Relaxed surfaces of Cu5Sn4 (C2)

Miller indices refer to the conventional cell with roughly a = 11.1 Å, b = 7.3 Å, c = 8.5 Å, beta = 112.4°. A slab's termination, or an adsorbate's site, needn't be the most stable one. Unless it was free, the lattice is the bulk crystal's, which may come from another functional.

A (20-1) slab (20 Cu and 16 Sn atoms), relaxed in RPBE with the first 14 atoms held:
36
Lattice="7.5009 0 0 3.7505 8.3676 0 0 0 24.7698" pbc="T T F"
Cu 7.498 8.266 10.466
Sn 4.812 8.087 10.643
Cu 6.365 5.836 10.821
Sn 7.509 3.407 11.399
Cu 6.166 0.877 11.486
Sn 8.908 6.539 11.953
Cu 2.619 4.115 12.209
Sn 3.73 1.636 12.56
Cu 6.37 7.525 12.912
Sn 5.158 5.101 13.168
Cu 6.166 2.395 13.635
Sn 3.759 8.233 13.722
Cu 2.615 5.804 14.3
Sn 8.563 3.553 14.478
Sn 4.066 7.74 7.303
Sn 8.963 3.33 7.746
Cu 9.806 5.81 7.835
Sn 7.236 6.588 8.242
Cu 2.335 0.781 8.326
Sn 4.795 1.79 8.64
Cu 6.395 4.031 8.979
Cu 7.436 1.657 9.135
Cu 9.799 7.708 9.452
Sn 3.847 4.848 9.797
Cu 2.388 2.39 10.327
Cu 3.784 3.319 14.634
Cu 2.444 0.684 14.89
Sn 7.741 6.697 15.444
Cu 6.056 4.092 15.614
Cu 5.087 6.539 15.581
Cu 7.487 1.619 15.92
Cu 10.247 7.579 16.234
Sn 4.88 1.486 16.44
Cu 2.359 2.463 16.662
Sn 3.419 4.958 16.975
Sn 1.456 0.045 17.578

A (20-1) slab (20 Cu and 16 Sn atoms), relaxed in RPBE with the first 18 atoms held:
36
Lattice="7.5009 0 0 3.7505 8.3676 0 0 0 24.7698" pbc="T T F"
Sn 4.066 7.74 6.053
Sn 8.963 3.33 6.496
Cu 9.806 5.81 6.585
Sn 7.236 6.588 6.992
Cu 2.335 0.781 7.076
Sn 4.795 1.79 7.39
Cu 6.395 4.031 7.729
Cu 7.436 1.657 7.885
Cu 9.799 7.708 8.202
Sn 3.847 4.848 8.547
Cu 2.388 2.39 9.077
Cu 7.498 8.266 9.216
Sn 4.812 8.087 9.393
Cu 6.365 5.836 9.571
Sn 7.509 3.407 10.149
Cu 6.166 0.877 10.236
Sn 8.908 6.539 10.703
Cu 2.619 4.115 10.959
Sn 3.731 1.587 11.334
Cu 6.401 7.418 11.718
Sn 5.126 4.996 11.785
Cu 6.158 2.407 12.431
Sn 7.516 0.037 12.461
Cu 2.739 5.85 12.992
Cu 3.722 3.309 13.363
Sn 8.511 3.773 13.431
Cu 2.452 0.738 13.618
Cu 5.099 6.593 14.111
Sn 7.769 6.788 14.208
Cu 5.966 4.136 14.373
Cu 7.503 1.681 14.706
Cu 10.271 7.622 14.948
Sn 4.898 1.547 15.234
Cu 2.373 2.481 15.43
Sn 3.529 5.018 15.703
Sn 1.471 -0.001 16.27

A (20-1) slab (20 Cu and 16 Sn atoms), relaxed in RPBE with the first 18 atoms held:
36
Lattice="7.5009 0 0 3.7505 8.3676 0 0 0 24.7698" pbc="T T F"
Sn 1.456 0.045 5.942
Sn 3.419 4.958 6.545
Cu 2.359 2.463 6.858
Sn 4.88 1.486 7.08
Cu 10.247 7.579 7.286
Cu 7.487 1.619 7.599
Cu 6.056 4.092 7.906
Cu 5.087 6.539 7.939
Sn 7.741 6.697 8.076
Cu 2.444 0.684 8.63
Cu 3.784 3.319 8.886
Sn 8.563 3.553 9.042
Cu 2.615 5.804 9.22
Sn 3.759 8.233 9.798
Cu 6.166 2.395 9.885
Sn 5.158 5.101 10.352
Cu 6.37 7.525 10.608
Sn 3.73 1.636 10.959
Cu 2.616 4.13 11.305
Sn 8.876 6.533 11.573
Cu 6.128 0.938 12.081
Sn 7.565 3.336 12.181
Cu 6.384 5.805 12.667
Sn 4.737 7.983 12.922
Cu 7.473 8.317 13.045
Cu 2.416 2.365 13.206
Sn 3.855 4.814 13.726
Cu 9.737 7.71 14.093
Cu 7.41 1.613 14.424
Cu 6.392 4.014 14.547
Sn 4.767 1.786 14.941
Cu 2.299 0.74 15.189
Sn 7.223 6.575 15.252
Cu 9.787 5.774 15.665
Sn 8.951 3.294 15.781
Sn 4.03 7.711 16.243

A (20-1) slab with H added as an adsorbate (20 Cu, 1 H and 16 Sn atoms), relaxed in RPBE with the first 18 atoms held:
37
Lattice="7.5009 0 0 3.7505 8.3676 0 0 0 24.7698" pbc="T T F"
Sn 4.066 7.74 6.053
Sn 8.963 3.33 6.496
Cu 9.806 5.81 6.585
Sn 7.236 6.588 6.992
Cu 2.335 0.781 7.076
Sn 4.795 1.79 7.39
Cu 6.395 4.031 7.729
Cu 7.436 1.657 7.885
Cu 9.799 7.708 8.202
Sn 3.847 4.848 8.547
Cu 2.388 2.39 9.077
Cu 7.498 8.266 9.216
Sn 4.812 8.087 9.393
Cu 6.365 5.836 9.571
Sn 7.509 3.407 10.149
Cu 6.166 0.877 10.236
Sn 8.908 6.539 10.703
Cu 2.619 4.115 10.959
Sn 3.736 1.588 11.322
Cu 6.388 7.401 11.697
Sn 5.111 4.935 11.772
Sn 0.034 0.073 12.492
Cu 6.123 2.379 12.465
Cu 2.754 5.863 12.982
Sn 8.479 3.757 13.291
Cu 3.661 3.261 13.392
Cu 2.524 0.696 13.63
Cu 5.124 6.589 14.017
Sn 7.806 6.751 14.152
Cu 5.956 4.13 14.366
Cu 7.405 1.754 14.811
Cu 10.281 7.62 14.96
Sn 4.793 1.525 15.312
Cu 2.275 2.517 15.42
Sn 3.591 4.989 15.664
H 8.33 2.159 16.184
Sn 5.25 8.241 16.283

A (20-1) slab with H added as an adsorbate (20 Cu, 1 H and 16 Sn atoms), relaxed in RPBE with the first 18 atoms held:
37
Lattice="7.5009 0 0 3.7505 8.3676 0 0 0 24.7698" pbc="T T F"
Sn 4.066 7.74 6.053
Sn 8.963 3.33 6.496
Cu 9.806 5.81 6.585
Sn 7.236 6.588 6.992
Cu 2.335 0.781 7.076
Sn 4.795 1.79 7.39
Cu 6.395 4.031 7.729
Cu 7.436 1.657 7.885
Cu 9.799 7.708 8.202
Sn 3.847 4.848 8.547
Cu 2.388 2.39 9.077
Cu 7.498 8.266 9.216
Sn 4.812 8.087 9.393
Cu 6.365 5.836 9.571
Sn 7.509 3.407 10.149
Cu 6.166 0.877 10.236
Sn 8.908 6.539 10.703
Cu 2.619 4.115 10.959
Sn 3.747 1.594 11.315
Cu 6.411 7.41 11.679
Sn 5.157 4.954 11.804
Sn 7.491 0.038 12.426
Cu 6.147 2.4 12.467
Cu 2.783 5.816 13.008
Cu 3.704 3.308 13.351
Sn 8.495 3.743 13.387
Cu 2.444 0.753 13.548
Cu 5.122 6.644 13.984
Sn 7.81 6.822 14.124
Cu 5.989 4.075 14.446
Cu 7.556 1.633 14.694
Cu 10.371 7.567 14.966
Sn 4.921 1.438 15.185
Cu 2.428 2.468 15.398
Sn 3.602 4.953 15.79
H 5.534 4.481 15.973
Sn 5.336 8.334 16.214

A (20-1) slab with H added as an adsorbate (20 Cu, 1 H and 16 Sn atoms), relaxed in RPBE with the first 18 atoms held:
37
Lattice="7.5009 0 0 3.7505 8.3676 0 0 0 24.7698" pbc="T T F"
Sn 1.456 0.045 5.942
Sn 3.419 4.958 6.545
Cu 2.359 2.463 6.858
Sn 4.88 1.486 7.08
Cu 10.247 7.579 7.286
Cu 7.487 1.619 7.599
Cu 6.056 4.092 7.906
Cu 5.087 6.539 7.939
Sn 7.741 6.697 8.076
Cu 2.444 0.684 8.63
Cu 3.784 3.319 8.886
Sn 8.563 3.553 9.042
Cu 2.615 5.804 9.22
Sn 3.759 8.233 9.798
Cu 6.166 2.395 9.885
Sn 5.158 5.101 10.352
Cu 6.37 7.525 10.608
Sn 3.73 1.636 10.959
Cu 2.613 4.131 11.291
Sn 8.861 6.534 11.557
Cu 6.134 0.977 12.084
Sn 7.565 3.36 12.142
Cu 6.374 5.833 12.676
Sn 4.738 8.088 12.912
Cu 7.462 8.285 13.018
Cu 2.385 2.395 13.222
Sn 3.827 4.895 13.659
Cu 9.785 7.723 14.061
Cu 6.318 4.063 14.511
Cu 7.503 1.748 14.551
Sn 4.779 1.724 14.794
Cu 2.322 0.704 15.186
Sn 7.245 6.598 15.271
H 7.292 3.154 15.577
Cu 9.778 5.806 15.653
Sn 1.907 3.231 15.977
Sn 4.048 7.709 16.228

A (20-1) slab with H added as an adsorbate (20 Cu, 1 H and 16 Sn atoms), relaxed in RPBE with the first 18 atoms held:
37
Lattice="7.5009 0 0 3.7505 8.3676 0 0 0 24.7698" pbc="T T F"
Sn 4.066 7.74 6.053
Sn 8.963 3.33 6.496
Cu 9.806 5.81 6.585
Sn 7.236 6.588 6.992
Cu 2.335 0.781 7.076
Sn 4.795 1.79 7.39
Cu 6.395 4.031 7.729
Cu 7.436 1.657 7.885
Cu 9.799 7.708 8.202
Sn 3.847 4.848 8.547
Cu 2.388 2.39 9.077
Cu 7.498 8.266 9.216
Sn 4.812 8.087 9.393
Cu 6.365 5.836 9.571
Sn 7.509 3.407 10.149
Cu 6.166 0.877 10.236
Sn 8.908 6.539 10.703
Cu 2.619 4.115 10.959
Sn 3.759 1.609 11.307
Cu 6.413 7.453 11.689
Sn 5.139 4.968 11.789
Sn 7.492 0.024 12.444
Cu 6.155 2.397 12.413
Cu 2.774 5.793 13.072
Cu 3.714 3.303 13.375
Sn 8.498 3.726 13.38
Cu 2.457 0.842 13.586
Cu 5.167 6.663 13.961
Sn 7.806 6.809 14.136
Cu 5.976 4.078 14.374
Cu 7.469 1.646 14.675
Cu 10.322 7.567 14.969
Sn 4.877 1.525 15.261
Cu 2.329 2.521 15.478
Sn 3.869 5.005 15.854
Sn 1.547 0.004 16.192
H 2.368 3.747 16.52

A (20-1) slab with CO added as an adsorbate (1 C, 20 Cu, 1 O and 16 Sn atoms), relaxed in RPBE with the first 18 atoms held:
38
Lattice="7.5009 0 0 3.7505 8.3676 0 0 0 24.7698" pbc="T T F"
Sn 4.066 7.74 6.053
Sn 8.963 3.33 6.496
Cu 9.806 5.81 6.585
Sn 7.236 6.588 6.992
Cu 2.335 0.781 7.076
Sn 4.795 1.79 7.39
Cu 6.395 4.031 7.729
Cu 7.436 1.657 7.885
Cu 9.799 7.708 8.202
Sn 3.847 4.848 8.547
Cu 2.388 2.39 9.077
Cu 7.498 8.266 9.216
Sn 4.812 8.087 9.393
Cu 6.365 5.836 9.571
Sn 7.509 3.407 10.149
Cu 6.166 0.877 10.236
Sn 8.908 6.539 10.703
Cu 2.619 4.115 10.959
Sn 3.749 1.616 11.34
Cu 6.409 7.45 11.691
Sn 5.123 4.918 11.757
Sn 7.508 0.032 12.412
Cu 6.157 2.384 12.44
Cu 2.78 5.81 12.988
Sn 8.55 3.722 13.425
Cu 3.704 3.271 13.496
Cu 2.462 0.813 13.663
Cu 5.18 6.631 13.873
Sn 7.814 6.786 14.093
Cu 6.035 4.127 14.343
Cu 7.534 1.619 14.668
Cu 10.259 7.603 14.888
Sn 4.95 1.529 15.244
Cu 2.365 2.398 15.638
Sn 3.84 5.132 15.696
Sn 5.186 8.144 16.205
C 2.072 2.918 17.406
O 1.828 3.167 18.506

A (20-1) slab with CO added as an adsorbate (1 C, 20 Cu, 1 O and 16 Sn atoms), relaxed in RPBE with the first 18 atoms held:
38
Lattice="7.5009 0 0 3.7505 8.3676 0 0 0 24.7698" pbc="T T F"
Sn 1.456 0.045 5.942
Sn 3.419 4.958 6.545
Cu 2.359 2.463 6.858
Sn 4.88 1.486 7.08
Cu 10.247 7.579 7.286
Cu 7.487 1.619 7.599
Cu 6.056 4.092 7.906
Cu 5.087 6.539 7.939
Sn 7.741 6.697 8.076
Cu 2.444 0.684 8.63
Cu 3.784 3.319 8.886
Sn 8.563 3.553 9.042
Cu 2.615 5.804 9.22
Sn 3.759 8.233 9.798
Cu 6.166 2.395 9.885
Sn 5.158 5.101 10.352
Cu 6.37 7.525 10.608
Sn 3.73 1.636 10.959
Cu 2.63 4.157 11.32
Sn 8.879 6.549 11.553
Cu 6.119 0.894 12.081
Sn 7.557 3.355 12.17
Cu 6.401 5.816 12.649
Sn 4.747 7.965 12.901
Cu 7.506 8.323 13.042
Cu 2.44 2.408 13.174
Sn 3.721 4.932 13.841
Cu 9.758 7.559 14.132
Cu 7.351 1.586 14.316
Cu 6.268 4.022 14.496
Sn 4.78 1.74 14.982
Cu 2.305 0.787 15.108
Sn 7.158 6.577 15.229
Sn 8.842 3.345 15.598
Cu 9.725 5.877 16.062
Sn 4.027 7.942 16.275
C 9.615 5.733 17.928
O 9.512 5.634 19.072
